Relaxed structures: P63/mmc Mg(10-11) on P4/nmm TaMoN(001)

4 cells of Mg(10-11) on 8 of TaMoN(001), with [11-2-3] along [100]; the film is strained by +1.7% and +0.1% in the plane and −0.6% along its normal. The learned potential PET-MAD placed the film on the substrate, for up to three pairs of terminations. DFT then relaxed up to 6 Å on each side of the interface, with the rest of the substrate held and the rest of the film rigid, and the same atoms of each slab alone.

The strained slab of P63/mmc Mg(10-11) alone (Mg40), relaxed in r2SCAN+rVV10:
40
Lattice="-6.1437 0 0 -3.0719 -12.2875 0 0 0 23.04" pbc="T T F"
Mg -3.243 -9.988 6.415
Mg -4.011 -6.916 6.415
Mg -4.779 -3.844 6.416
Mg -5.547 -0.772 6.416
Mg -5.512 -12.184 6.78
Mg -6.28 -9.113 6.78
Mg -7.048 -6.041 6.78
Mg -1.672 -2.969 6.78
Mg -7.702 -11.154 8.841
Mg -2.326 -8.082 8.841
Mg -3.094 -5.011 8.841
Mg -3.862 -1.939 8.841
Mg -4.634 -10.318 9.261
Mg -5.402 -7.246 9.261
Mg -6.17 -4.174 9.261
Mg -0.794 -1.102 9.261
Mg -6.841 -9.282 11.321
Mg -7.609 -6.21 11.321
Mg -2.233 -3.138 11.321
Mg -3.001 -0.066 11.321
Mg -2.989 -11.531 11.721
Mg -3.757 -8.459 11.721
Mg -4.525 -5.387 11.721
Mg -5.293 -2.316 11.721
Mg -5.173 -10.484 13.708
Mg -5.941 -7.412 13.708
Mg -6.709 -4.341 13.708
Mg -1.333 -1.269 13.708
Mg -8.239 -9.653 14.137
Mg -2.863 -6.581 14.137
Mg -3.631 -3.509 14.137
Mg -4.399 -0.438 14.137
Mg -3.518 -11.693 16.151
Mg -4.286 -8.621 16.151
Mg -5.054 -5.549 16.151
Mg -5.822 -2.477 16.151
Mg -6.551 -10.826 16.5
Mg -7.319 -7.755 16.5
Mg -1.943 -4.683 16.5
Mg -2.711 -1.611 16.5
